Relaxed structures from a DFT study of interstitial C near the interface of SiO2 on the polar faces of 4H-SiC

They can include metastable forms and reference structures, such as a clean host or a free molecule. Learned potentials proposed many of the starting structures, and made any amorphous part.

A periodic cell (C92H8O63Si120, charge +2), relaxed in r2SCAN:
283
Lattice="11.0972 0 0 -0.4268 11.089 0 -0.8096 0.6209 25.9901" pbc="T T T"
C 4.071 4.607 0.492
C 4.945 1.609 0.63
C 3.185 7.602 0.62
C 10.862 0.089 0.744
C 7.972 1.012 0.725
C 1.899 2.357 0.748
C 0.981 5.276 0.715
C 6.17 6.835 0.684
C 8.288 9 0.683
C 2.33 10.535 0.746
C 10.024 3.024 0.769
C 7.048 3.864 0.764
C 9.192 6.039 0.818
C 0.197 8.263 0.792
C 5.319 9.79 0.77
Si 3.64 2.873 1.218
Si 2.767 5.828 1.151
Si 6.609 2.149 1.329
Si 5.752 5.103 1.275
Si 7.865 7.295 1.339
Si 4.893 8.059 1.317
Si 1.91 8.794 1.329
Si 7.048 10.294 1.254
Si 4.048 11.018 1.342
Si 1.472 0.636 1.361
Si 0.618 3.553 1.366
Si 8.751 4.289 1.382
Si -0.212 6.561 1.423
Si 9.996 9.475 1.356
Si 9.647 1.339 1.478
C 2.773 5.818 3.114
C 1.49 0.645 3.248
C 6.617 2.128 3.224
C 3.643 2.875 3.153
C 5.752 5.087 3.185
C 7.897 7.296 3.227
C 4.902 8.048 3.207
C 1.927 8.781 3.223
C 10.022 9.498 3.245
C 7.057 10.287 3.181
C 4.058 11.013 3.228
C 9.624 1.365 3.319
C 0.641 3.586 3.252
C 8.758 4.331 3.259
C -0.199 6.548 3.281
Si 6.196 0.406 3.841
Si 3.208 1.156 3.836
Si 5.334 3.364 3.826
Si 2.364 4.102 3.803
Si 7.461 5.571 3.841
Si 4.473 6.316 3.805
Si 1.521 7.046 3.833
Si 6.616 8.548 3.821
Si 3.631 9.283 3.845
Si 0.233 1.873 3.902
Si 8.322 2.608 3.876
Si 10.469 4.82 3.878
Si 9.605 7.782 3.872
Si 0.641 10.003 3.861
Si 8.751 10.728 3.88
C 6.205 0.398 5.744
C 5.346 3.36 5.74
C 2.376 4.103 5.728
C 7.474 5.576 5.746
C 4.487 6.32 5.721
C 1.527 7.046 5.738
C 6.623 8.546 5.73
C 3.64 9.282 5.749
C 3.217 1.153 5.75
C 0.232 1.878 5.786
C 8.329 2.611 5.767
C 10.476 4.827 5.767
C 9.618 7.787 5.765
C 0.653 10.008 5.766
C 8.759 10.736 5.77
Si 4.918 8.044 6.349
Si 1.514 0.651 6.379
Si 9.613 1.376 6.372
Si 6.62 2.119 6.363
Si 3.647 2.873 6.368
Si 0.676 3.607 6.368
Si 8.762 4.341 6.362
Si 5.762 5.091 6.351
Si 2.799 5.82 6.368
Si -0.182 6.556 6.357
Si 7.899 7.31 6.351
Si 1.94 8.771 6.362
Si 10.043 9.512 6.383
Si 7.052 10.259 6.374
Si 4.073 11.006 6.364
C -0.171 6.563 8.246
C 7.905 7.322 8.243
C 1.521 0.656 8.283
C 9.62 1.377 8.26
C 6.625 2.114 8.264
C 3.658 2.869 8.29
C 0.692 3.608 8.264
C 8.774 4.343 8.253
C 5.767 5.095 8.253
C 2.805 5.818 8.287
C 4.928 8.044 8.256
C 1.944 8.768 8.261
C 10.052 9.521 8.284
C 7.061 10.268 8.28
C 4.079 11.004 8.277
Si 10.085 3.094 8.843
Si 7.04 3.848 8.834
Si 9.205 6.102 8.822
Si 7.919 0.905 8.903
Si 4.928 1.639 8.917
Si 1.962 2.383 8.915
Si 4.08 4.587 8.923
Si 1.097 5.331 8.903
Si 6.209 6.818 8.878
Si 3.232 7.546 8.898
Si 0.236 8.282 8.886
Si 8.338 9.038 8.901
Si 5.361 9.761 8.884
Si 2.367 10.492 8.86
Si -0.619 11.251 8.893
C 10.109 3.087 10.715
C 7.04 3.848 10.7
C 9.208 6.116 10.681
C 2.366 10.478 10.742
C 7.931 0.92 10.836
C 1.104 5.329 10.827
C 6.219 6.826 10.789
C 3.243 7.548 10.822
C 0.232 8.28 10.792
C 8.341 9.055 10.828
C 5.372 9.759 10.797
C -0.607 11.264 10.807
C 4.937 1.626 10.887
C 1.976 2.384 10.867
C 4.095 4.58 10.874
Si 8.792 4.351 11.106
Si 4.054 10.941 11.344
Si 1.549 0.626 11.356
Si 9.65 1.42 11.439
Si 6.669 2.171 11.44
Si 5.837 5.098 11.399
Si -0.212 6.547 11.396
Si 7.935 7.301 11.394
Si 4.952 8.047 11.442
Si 1.934 8.769 11.394
Si 10.069 9.539 11.405
Si 7.054 10.29 11.441
Si 3.67 2.864 11.534
Si 0.664 3.609 11.452
Si 2.812 5.828 11.461
C 8.812 4.346 12.837
C 1.734 0.613 13.25
C 3.92 10.935 13.238
C 5.919 5.157 13.289
C -0.236 6.527 13.31
C 7.969 7.307 13.302
C 1.903 8.765 13.287
C 10.078 9.588 13.297
C 9.69 1.445 13.412
C 6.682 2.217 13.404
C 0.66 3.611 13.404
C 2.84 5.873 13.372
C 4.974 8.069 13.405
C 7.004 10.328 13.401
C 3.137 0.558 13.702
C 3.738 3.038 13.758
Si 7.74 5.472 13.821
Si 6.098 0.499 13.87
Si 8.463 2.887 13.895
Si 10.276 4.785 13.866
Si 4.605 6.321 13.94
Si 1.456 7.056 13.903
Si 9.663 7.827 13.877
Si 0.691 10.012 13.938
Si 0.342 1.87 13.993
Si 5.515 3.551 14.036
Si 6.71 8.534 13.999
Si 3.562 9.122 14.017
Si 8.776 10.808 13.959
Si 2.285 4.255 14.108
Si 3.727 1.627 15.009
C 8.816 4.412 15.168
H 1.296 7.189 15.344
O 5.325 0.948 15.502
O 9.616 7.98 15.508
O 4.8 6.225 15.573
O 7.057 8.564 15.624
O 3.353 8.989 15.643
O 0.841 10.35 15.556
O 8.784 10.544 15.586
O 0.351 1.677 15.651
O 5.67 3.748 15.682
O 1.859 4.581 15.671
Si 8.552 9.028 16.167
O 2.793 1.507 16.285
H 8.805 4.457 16.256
Si 1.385 0.652 16.427
Si 5.162 5.009 16.592
H 10.195 1.99 16.972
Si 5.998 0.922 17.136
Si 2.325 5.191 17.111
O 2.422 6.802 17.093
Si 3.027 8.301 17.115
O 7.313 1.832 17.179
O 3.798 4.553 17.328
O 5.882 10.458 17.413
O 8.82 9.012 17.732
O 9.859 1.72 17.835
O 6.129 5.433 17.794
O 4.459 8.237 17.833
O 4.818 1.557 17.988
O 2.02 9.189 18.004
O 0.893 11.472 17.995
Si 8.429 2.23 18.336
O 1.408 4.688 18.331
Si 5.525 9.243 18.48
O 8.434 3.838 18.564
O 8.789 6.526 18.69
O 6.727 8.284 18.934
Si 8.328 8.059 18.951
Si 1.364 10.277 19.017
O 2.808 2.667 19.246
Si 4.38 2.368 19.34
Si 5.717 5.208 19.39
Si 8.522 5.153 19.528
O 5.276 3.664 19.559
O 8.034 1.414 19.679
Si 1.725 3.783 19.656
O 0.012 9.828 19.736
O 4.927 9.991 19.749
H 4.672 6.129 19.825
O 0.357 3.084 20.146
O 7.081 5.384 20.237
O 2.444 10.629 20.187
O 8.919 8.579 20.344
O 4.681 1.372 20.555
O 9.653 4.931 20.644
Si 3.979 10.875 20.695
O 2.327 4.678 20.882
Si 9.992 9.658 20.89
Si 8.57 1.168 21.205
O 9.201 11.025 21.24
Si -0.662 3.66 21.284
O 9.368 2.512 21.649
O 1.002 6.731 21.781
O 7.269 0.895 22.134
Si 1.564 5.263 22.2
O -0.358 9.039 22.178
O 4.511 10.574 22.189
O 0.293 4.248 22.476
Si 0.142 7.648 22.808
Si 5.589 11.465 23.047
O 9.93 6.775 23.218
O 2.479 5.464 23.518
O 5.183 1.508 23.805
O 8.819 4.43 24.088
O 1.12 7.919 24.074
O 4.116 3.676 24.199
O 9.76 2.005 24.281
O 5.061 5.968 24.284
O 3.935 8.162 24.256
O 6.68 8.215 24.261
O 2.4 10.104 24.32
O 8.711 10.352 24.312
O 6.167 10.618 24.277
O 0.003 11.21 24.318
O 2.604 1.576 24.362
Si 9.573 5.842 24.479
Si 3.667 5.146 24.59
Si 4.068 2.181 24.733
Si 5.32 7.486 24.802
Si 2.446 8.549 24.762
Si 7.322 9.638 24.817
Si 1.501 11.3 24.892
Si 9.635 11.602 24.864
Si 8.799 3.09 25.029
O 7.448 2.107 25.314
O -0.1 5.637 25.277
O 8.534 6.729 25.36
H 1.01 2.99 25.643
H 6.273 4.476 25.659
H -0.629 8.837 25.687
H 4.479 10.422 25.667

A periodic cell (C92H8O63Si120, charge +2), relaxed in r2SCAN:
283
Lattice="11.0972 0 0 -0.4268 11.089 0 -0.8096 0.6209 25.9901" pbc="T T T"
C 4.075 4.659 0.495
C 4.943 1.659 0.646
C 3.188 7.649 0.62
C 7.975 1.061 0.729
C 0.987 5.323 0.719
C 6.175 6.886 0.69
C 8.295 9.046 0.7
C 10.866 0.134 0.757
C 1.901 2.406 0.752
C 10.027 3.073 0.778
C 7.049 3.912 0.767
C 9.2 6.089 0.81
C 0.201 8.312 0.796
C 5.318 9.84 0.78
C 2.333 10.582 0.75
Si 3.64 2.924 1.222
Si 2.77 5.877 1.153
Si 6.611 2.198 1.333
Si 5.754 5.154 1.276
Si 7.871 7.342 1.341
Si 4.894 8.108 1.319
Si 1.914 8.842 1.329
Si 7.05 10.343 1.256
Si 1.475 0.684 1.365
Si 0.62 3.602 1.369
Si 8.754 4.34 1.378
Si -0.208 6.609 1.423
Si 10.001 9.521 1.366
Si 4.048 11.066 1.35
Si 9.65 1.386 1.483
C 2.77 5.87 3.118
C 6.615 2.178 3.228
C 3.638 2.926 3.158
C 5.749 5.138 3.186
C 7.896 7.344 3.23
C 4.899 8.097 3.211
C 1.926 8.831 3.226
C 7.055 10.336 3.185
C 4.054 11.062 3.236
C 1.489 0.694 3.253
C 9.623 1.413 3.323
C 0.638 3.635 3.255
C 8.756 4.383 3.256
C -0.201 6.598 3.283
C 10.022 9.546 3.254
Si 6.193 0.455 3.842
Si 3.205 1.206 3.839
Si 5.331 3.415 3.824
Si 2.359 4.155 3.803
Si 7.458 5.62 3.84
Si 4.468 6.366 3.806
Si 1.518 7.098 3.837
Si 6.613 8.596 3.82
Si 3.628 9.332 3.848
Si 0.232 1.922 3.905
Si 8.322 2.659 3.872
Si 10.466 4.871 3.877
Si 9.603 7.83 3.876
Si 0.64 10.052 3.865
Si 8.749 10.776 3.882
C 6.196 0.447 5.747
C 5.338 3.412 5.735
C 2.364 4.159 5.725
C 7.466 5.625 5.743
C 4.477 6.37 5.722
C 1.517 7.103 5.745
C 6.614 8.593 5.731
C 3.208 1.203 5.754
C 0.227 1.927 5.79
C 8.327 2.662 5.761
C 10.468 4.88 5.766
C 9.609 7.836 5.77
C 3.632 9.332 5.756
C 0.647 10.059 5.772
C 8.752 10.784 5.773
Si 6.617 2.172 6.348
Si 5.754 5.142 6.346
Si 4.909 8.092 6.349
Si 1.506 0.699 6.385
Si 9.607 1.425 6.37
Si 3.634 2.93 6.357
Si 0.664 3.66 6.366
Si 8.755 4.393 6.358
Si 2.786 5.875 6.368
Si -0.191 6.609 6.361
Si 7.889 7.356 6.351
Si 1.932 8.827 6.373
Si 10.037 9.561 6.386
Si 7.045 10.306 6.371
Si 4.062 11.056 6.364
C 6.623 2.17 8.241
C 8.763 4.394 8.249
C 5.754 5.148 8.246
C 7.888 7.366 8.242
C 1.507 0.705 8.293
C 9.609 1.425 8.258
C 3.634 2.931 8.267
C 0.672 3.661 8.259
C 2.785 5.877 8.284
C -0.184 6.617 8.251
C 4.912 8.09 8.26
C 1.936 8.829 8.283
C 10.044 9.569 8.286
C 7.052 10.312 8.278
C 4.066 11.057 8.291
Si 10.067 3.142 8.842
Si 7.027 3.902 8.823
Si 9.191 6.151 8.821
Si 7.907 0.953 8.892
Si 4.921 1.721 8.866
Si 1.937 2.437 8.91
Si 4.061 4.648 8.907
Si 1.079 5.38 8.905
Si 6.191 6.865 8.887
Si 3.215 7.598 8.911
Si 0.228 8.334 8.899
Si 8.333 9.076 8.894
Si 5.355 9.8 8.869
Si 2.348 10.553 8.889
Si -0.634 11.299 8.903
C 10.078 3.13 10.716
C 7.023 3.9 10.686
C 9.189 6.163 10.68
C 7.911 0.957 10.82
C 4.933 1.745 10.798
C 1.939 2.443 10.838
C 4.065 4.645 10.835
C 1.075 5.374 10.83
C 6.187 6.871 10.808
C 3.22 7.598 10.84
C 0.234 8.334 10.806
C 8.338 9.078 10.806
C 5.372 9.795 10.803
C 2.368 10.562 10.82
C -0.627 11.308 10.815
Si 8.769 4.399 11.102
Si 4.107 11.082 11.176
Si 1.507 0.721 11.42
Si 9.619 1.461 11.445
Si 6.661 2.221 11.416
Si 5.798 5.128 11.397
Si -0.233 6.596 11.396
Si 7.908 7.335 11.397
Si 1.934 8.819 11.437
Si 10.054 9.575 11.405
Si 7.078 10.313 11.423
Si 3.627 2.939 11.482
Si 0.626 3.654 11.457
Si 2.784 5.869 11.46
Si 4.913 8.086 11.485
C 8.77 4.389 12.831
C 4.414 11.164 13.048
C 1.476 0.708 13.304
C 5.841 5.101 13.29
C -0.285 6.558 13.306
C 7.912 7.307 13.305
C 1.862 8.782 13.338
C 10.054 9.582 13.289
C 7.08 10.29 13.335
C 9.588 1.476 13.434
C 6.689 2.259 13.378
C 0.578 3.644 13.426
C 2.797 5.872 13.378
C 3.623 2.939 13.477
C 4.916 8.068 13.481
Si 7.663 5.473 13.821
Si 8.416 2.946 13.897
Si 10.217 4.828 13.871
Si 1.397 7.036 13.933
Si 9.608 7.842 13.876
Si 0.633 10.067 13.941
Si 6.466 0.558 14.005
Si 0.19 1.911 14.032
Si 5.387 3.447 14.001
Si 4.572 6.279 13.968
Si 6.678 8.541 14.014
C 3.634 10.779 13.973
Si 8.795 10.792 13.959
Si 2.981 1.35 14.147
Si 2.247 4.226 14.068
Si 3.446 8.924 14.275
C 8.752 4.445 15.17
H 1.262 7.087 15.385
O 9.561 7.975 15.505
O 6.031 0.46 15.55
O 5.543 3.62 15.627
O 4.756 6.125 15.596
O 7.007 8.593 15.633
O 0.747 10.261 15.576
O 8.758 10.534 15.587
O 0.315 1.649 15.69
O 1.977 4.458 15.676
O 2.816 1.301 15.754
O 3.217 8.672 15.832
Si 8.509 9.024 16.183
Si 1.44 0.6 16.34
H 8.732 4.472 16.256
Si 5.164 4.885 16.582
H 10.341 1.813 17.131
Si 6.186 0.697 17.167
Si 2.347 5.003 17.173
O 7.443 1.689 17.324
O 2.317 6.615 17.28
Si 2.978 8.084 17.344
O 3.851 4.481 17.43
O 4.861 1.426 17.744
O 6.238 5.282 17.705
O 8.764 8.964 17.744
O 5.956 10.306 17.801
O 1.191 11.478 17.909
O 9.992 1.52 17.983
O 4.461 8.043 17.952
O 2.003 9.04 18.188
O 1.441 4.365 18.335
Si 8.57 2.126 18.415
O 8.666 3.753 18.488
O 8.945 6.465 18.701
Si 5.536 8.998 18.689
O 6.777 8.036 19.041
Si 8.392 7.968 18.974
Si 1.438 10.303 19.043
Si 4.569 2.166 19.175
Si 5.888 4.999 19.312
O 3.009 2.526 19.354
O 5.513 3.432 19.409
Si 8.709 5.048 19.478
Si 1.862 3.592 19.719
O 0.012 10.04 19.714
O 8.122 1.432 19.799
H 4.824 5.863 19.811
O 4.865 9.521 20.04
O 7.248 5.2 20.163
O 2.504 10.644 20.226
O 5.015 1.098 20.285
O 0.532 2.873 20.291
O 9.026 8.569 20.315
O 9.848 4.818 20.586
Si 4.062 10.732 20.725
O 2.396 4.628 20.871
Si 10.046 9.689 20.881
Si 8.627 1.165 21.312
Si -0.524 3.566 21.328
O 9.199 10.979 21.354
O 1.051 6.707 21.748
O 9.468 2.483 21.751
O -0.243 9.037 22.115
O 7.311 0.939 22.231
Si 1.636 5.251 22.177
O 4.502 10.658 22.274
O 0.39 4.228 22.513
Si 0.205 7.641 22.77
Si 5.607 11.523 23.107
O 9.974 6.798 23.197
O 2.537 5.517 23.494
O 5.215 1.579 23.855
O 1.164 7.92 24.05
O 8.834 4.48 24.097
O 4.125 3.722 24.22
O 9.784 2.057 24.316
O 5.09 6.013 24.3
O 3.954 8.21 24.262
O 6.7 8.263 24.27
O 2.394 10.137 24.324
O 8.716 10.401 24.328
O 6.163 10.664 24.34
O 0.008 11.252 24.326
O 2.618 1.614 24.367
Si 9.598 5.891 24.471
Si 3.689 5.199 24.593
Si 4.071 2.232 24.755
Si 5.338 7.535 24.808
Si 2.458 8.583 24.758
Si 7.334 9.684 24.837
Si 1.507 11.341 24.894
Si 9.645 11.648 24.88
Si 8.809 3.142 25.039
O 7.461 2.157 25.322
O -0.082 5.678 25.282
O 8.567 6.79 25.353
H 1.01 3.038 25.647
H 6.273 4.522 25.662
H -0.628 8.887 25.69
H 4.473 10.47 25.677

A periodic cell (C92H8O63Si120, charge +3, net moment 1 μB), relaxed in r2SCAN:
283
Lattice="11.0972 0 0 -0.4268 11.089 0 -0.8096 0.6209 25.9901" pbc="T T T"
C 4.064 4.607 0.488
C 4.942 1.609 0.627
C 3.187 7.604 0.613
C 10.864 0.088 0.737
C 7.973 1.011 0.713
C 1.898 2.359 0.744
C 0.966 5.26 0.691
C 6.177 6.831 0.68
C 8.293 9 0.677
C 2.331 10.538 0.74
C 10.021 3.016 0.759
C 7.041 3.86 0.757
C 9.204 6.022 0.787
C 0.204 8.265 0.785
C 5.32 9.79 0.763
Si 3.637 2.875 1.221
Si 2.771 5.842 1.158
Si 6.6 2.147 1.331
Si 5.746 5.105 1.279
Si 7.859 7.315 1.346
Si 4.894 8.064 1.319
Si 1.917 8.804 1.332
Si 7.043 10.298 1.254
Si 4.046 11.021 1.343
Si 1.471 0.637 1.362
Si 0.606 3.542 1.373
Si 8.744 4.277 1.382
Si -0.208 6.587 1.438
Si 9.995 9.483 1.359
Si 9.644 1.335 1.48
C 2.769 5.818 3.11
C 1.491 0.646 3.245
C 6.618 2.125 3.22
C 3.642 2.874 3.151
C 0.639 3.586 3.248
C 5.75 5.085 3.182
C 7.903 7.293 3.222
C 4.903 8.046 3.203
C 1.929 8.782 3.22
C 10.025 9.498 3.242
C 7.06 10.286 3.176
C 4.059 11.011 3.225
C 9.625 1.364 3.316
C 8.757 4.33 3.252
C -0.199 6.547 3.276
Si 6.194 0.406 3.847
Si 3.209 1.156 3.841
Si 5.332 3.362 3.831
Si 2.364 4.101 3.808
Si 7.459 5.569 3.847
Si 4.473 6.317 3.812
Si 1.526 7.052 3.842
Si 6.614 8.551 3.826
Si 0.233 1.872 3.908
Si 8.32 2.607 3.881
Si 10.467 4.817 3.883
Si 9.605 7.789 3.883
Si 3.632 9.286 3.852
Si 0.644 10.007 3.868
Si 8.751 10.729 3.885
C 6.206 0.397 5.743
C 3.218 1.152 5.749
C 5.347 3.359 5.737
C 2.376 4.102 5.725
C 7.474 5.576 5.743
C 4.486 6.319 5.718
C 1.527 7.046 5.737
C 6.624 8.544 5.726
C 3.641 9.282 5.748
C 0.232 1.878 5.784
C 8.33 2.611 5.765
C 10.476 4.827 5.764
C 9.619 7.787 5.764
C 0.654 10.009 5.765
C 8.76 10.735 5.768
Si 1.515 0.651 6.386
Si 9.614 1.375 6.378
Si 6.621 2.118 6.37
Si 3.648 2.871 6.375
Si 0.676 3.606 6.375
Si 8.762 4.34 6.368
Si 5.762 5.089 6.357
Si 2.799 5.818 6.375
Si -0.181 6.555 6.365
Si 7.9 7.309 6.359
Si 4.918 8.043 6.356
Si 1.941 8.771 6.37
Si 10.045 9.512 6.391
Si 7.054 10.259 6.381
Si 4.074 11.006 6.371
C -0.171 6.562 8.246
C 7.906 7.322 8.242
C 1.521 0.657 8.282
C 9.621 1.376 8.259
C 6.625 2.114 8.263
C 3.659 2.869 8.288
C 0.692 3.608 8.264
C 8.774 4.343 8.251
C 5.767 5.095 8.252
C 2.806 5.818 8.285
C 4.929 8.043 8.255
C 1.945 8.767 8.26
C 10.052 9.52 8.284
C 7.062 10.267 8.279
C 4.08 11.004 8.277
Si 10.085 3.093 8.848
Si 7.04 3.847 8.838
Si 9.205 6.101 8.826
Si 7.919 0.904 8.909
Si 4.928 1.639 8.924
Si 1.963 2.383 8.922
Si 4.08 4.585 8.929
Si 1.097 5.33 8.909
Si 6.21 6.817 8.883
Si 3.232 7.545 8.903
Si 0.237 8.282 8.892
Si 8.339 9.038 8.907
Si 5.362 9.761 8.889
Si 2.368 10.492 8.865
Si -0.618 11.251 8.899
C 10.109 3.087 10.714
C 7.04 3.848 10.7
C 9.208 6.116 10.681
C 2.366 10.478 10.742
C 7.931 0.919 10.835
C 1.104 5.329 10.826
C 6.22 6.825 10.788
C 3.243 7.548 10.821
C 0.232 8.28 10.793
C 8.342 9.054 10.828
C 5.372 9.759 10.797
C -0.607 11.264 10.806
C 4.937 1.626 10.887
C 1.976 2.384 10.866
C 4.096 4.58 10.874
Si 8.792 4.351 11.11
Si 4.055 10.941 11.348
Si 1.549 0.626 11.36
Si 9.65 1.42 11.443
Si 6.669 2.17 11.444
Si 5.837 5.098 11.403
Si -0.211 6.547 11.4
Si 7.936 7.301 11.398
Si 4.953 8.047 11.447
Si 1.934 8.768 11.398
Si 10.07 9.539 11.409
Si 7.054 10.29 11.445
Si 3.67 2.863 11.544
Si 0.664 3.609 11.456
Si 2.813 5.828 11.465
C 8.812 4.346 12.838
C 1.733 0.614 13.249
C 3.92 10.935 13.238
C 5.919 5.157 13.29
C -0.236 6.527 13.311
C 7.969 7.306 13.303
C 1.903 8.765 13.288
C 10.078 9.589 13.298
C 9.69 1.445 13.411
C 6.682 2.217 13.404
C 0.66 3.611 13.403
C 2.84 5.873 13.372
C 4.974 8.069 13.405
C 7.004 10.328 13.401
C 3.137 0.559 13.701
C 3.738 3.035 13.748
Si 7.74 5.471 13.824
Si 6.098 0.499 13.873
Si 8.463 2.887 13.897
Si 10.276 4.785 13.868
Si 4.605 6.321 13.943
Si 1.456 7.055 13.905
Si 9.663 7.827 13.88
Si 0.692 10.012 13.941
Si 0.341 1.87 13.995
Si 5.515 3.55 14.035
Si 6.71 8.535 14.002
Si 3.562 9.122 14.02
Si 8.776 10.809 13.96
Si 2.285 4.254 14.109
Si 3.728 1.628 15.009
C 8.816 4.412 15.17
H 1.296 7.187 15.346
O 5.325 0.947 15.501
O 9.616 7.982 15.509
O 4.8 6.224 15.574
O 7.057 8.566 15.625
O 3.353 8.987 15.644
O 0.844 10.353 15.556
O 8.784 10.545 15.586
O 0.35 1.679 15.651
O 5.661 3.745 15.681
O 1.863 4.578 15.672
Si 8.552 9.03 16.169
O 2.794 1.515 16.283
H 8.805 4.456 16.257
Si 1.386 0.657 16.426
Si 5.16 5.008 16.594
H 10.2 1.99 16.978
Si 5.999 0.919 17.136
Si 2.325 5.189 17.113
O 2.417 6.8 17.095
Si 3.026 8.298 17.116
O 7.313 1.83 17.176
O 3.797 4.555 17.334
O 5.881 10.454 17.411
O 8.82 9.016 17.734
O 9.86 1.719 17.839
O 6.131 5.43 17.794
O 4.457 8.232 17.833
O 4.82 1.554 17.99
O 2.02 9.19 18.003
O 0.895 11.477 17.995
Si 8.429 2.231 18.332
O 1.407 4.683 18.333
Si 5.524 9.239 18.478
O 8.435 3.838 18.562
O 8.793 6.528 18.689
Si 8.327 8.06 18.949
O 6.726 8.282 18.935
Si 1.364 10.279 19.012
Si 4.384 2.368 19.341
O 2.81 2.662 19.25
Si 5.719 5.208 19.389
Si 8.521 5.155 19.522
O 5.278 3.664 19.564
O 8.031 1.419 19.679
Si 1.726 3.775 19.653
O 0.012 9.832 19.733
O 4.928 9.987 19.749
H 4.674 6.129 19.827
O 0.36 3.078 20.153
O 7.083 5.385 20.237
O 2.442 10.631 20.187
O 8.917 8.581 20.345
O 4.685 1.371 20.558
O 9.652 4.932 20.642
Si 3.977 10.874 20.686
O 2.325 4.671 20.885
Si 9.989 9.665 20.88
Si 8.569 1.172 21.2
O 9.199 11.029 21.245
Si -0.666 3.66 21.278
O 9.365 2.515 21.656
O 1.008 6.735 21.779
O 7.272 0.897 22.141
Si 1.559 5.261 22.192
O -0.36 9.049 22.175
O 4.505 10.57 22.186
O 0.28 4.258 22.481
Si 0.147 7.659 22.791
Si 5.585 11.459 23.034
O 9.929 6.783 23.206
O 2.465 5.461 23.524
O 5.186 1.496 23.816
O 8.806 4.431 24.088
O 1.118 7.924 24.069
O 4.125 3.676 24.2
O 9.757 2.001 24.278
O 5.059 5.966 24.284
O 3.941 8.167 24.254
O 6.699 8.197 24.27
O 2.408 10.109 24.319
O 8.714 10.345 24.31
O 6.162 10.602 24.266
O 0.005 11.207 24.314
O 2.599 1.585 24.361
Si 9.569 5.838 24.442
Si 3.663 5.145 24.577
Si 4.068 2.18 24.725
Si 2.448 8.552 24.747
Si 5.323 7.484 24.792
Si 7.323 9.637 24.804
Si 1.504 11.303 24.882
Si 9.638 11.598 24.853
Si 8.793 3.081 25.019
O 7.441 2.101 25.312
O -0.115 5.681 25.283
O 8.558 6.734 25.367
H 1.007 2.994 25.638
H 6.265 4.468 25.652
H -0.623 8.835 25.68
H 4.48 10.422 25.66
